Relaxed crystal structures

Hf12Zr4N15F (P-3m1), no spin, relaxed in r2SCAN:
{"group": "P-3m1", "cell": {"a": 6.41, "c": 21.309}, "sites": [["Hf", "1a", 0, 0, 0], ["Hf", "3e", 0.5, 0, 0], ["Hf", "1b", 0, 0, 0.5], ["Hf", "3f", 0.5, 0, 0.5], ["Hf", "2d", "1/3", "2/3", 0.3781], ["Hf", "6i", 0.1663, 0.8337, 0.6236], ["Hf", "2d", "1/3", "2/3", 0.1233], ["Hf", "6i", 0.1788, 0.8212, 0.8803], ["Zr", "2d", "1/3", "2/3", 0.7504], ["Zr", "6i", 0.1741, 0.8259, 0.2532], ["F", "2c", 0, 0, 0.1771], ["N", "6i", 0.4981, 0.5019, 0.1836], ["N", "2c", 0, 0, 0.3164], ["N", "6i", 0.5009, 0.4991, 0.3191], ["N", "2d", "1/3", "2/3", 0.9416], ["N", "6i", 0.164, 0.836, 0.0639], ["N", "2d", "1/3", "2/3", 0.5625], ["N", "6i", 0.1663, 0.8337, 0.4376]]}

Hf12Zr4CN15 (P-3m1), no spin, relaxed in r2SCAN:
{"group": "P-3m1", "cell": {"a": 6.403, "c": 21.256}, "sites": [["Hf", "1a", 0, 0, 0], ["Hf", "3e", 0.5, 0, 0], ["Hf", "1b", 0, 0, 0.5], ["Hf", "3f", 0.5, 0, 0.5], ["Hf", "2d", "1/3", "2/3", 0.3757], ["Hf", "6i", 0.1666, 0.8334, 0.6235], ["Hf", "2d", "1/3", "2/3", 0.1238], ["Hf", "6i", 0.1651, 0.8349, 0.8753], ["Zr", "2d", "1/3", "2/3", 0.7495], ["Zr", "6i", 0.167, 0.833, 0.25], ["C", "2c", 0, 0, 0.1835], ["N", "6i", 0.5002, 0.4998, 0.1824], ["N", "2c", 0, 0, 0.3191], ["N", "6i", 0.5011, 0.4989, 0.3185], ["N", "2d", "1/3", "2/3", 0.9382], ["N", "6i", 0.1675, 0.8325, 0.0624], ["N", "2d", "1/3", "2/3", 0.5627], ["N", "6i", 0.167, 0.833, 0.4372]]}

Hf3ZrN4 (P63/mmc), relaxed in SCAN:
{"group": "P6_3/mmc", "cell": {"a": 3.185, "c": 21.165}, "sites": [["Hf", "2a", 0, 0, 0], ["Hf", "4f", "1/3", "2/3", 0.6234], ["Zr", "2c", "1/3", "2/3", 0.25], ["N", "4e", 0, 0, 0.1823], ["N", "4f", "1/3", "2/3", 0.0628]]}
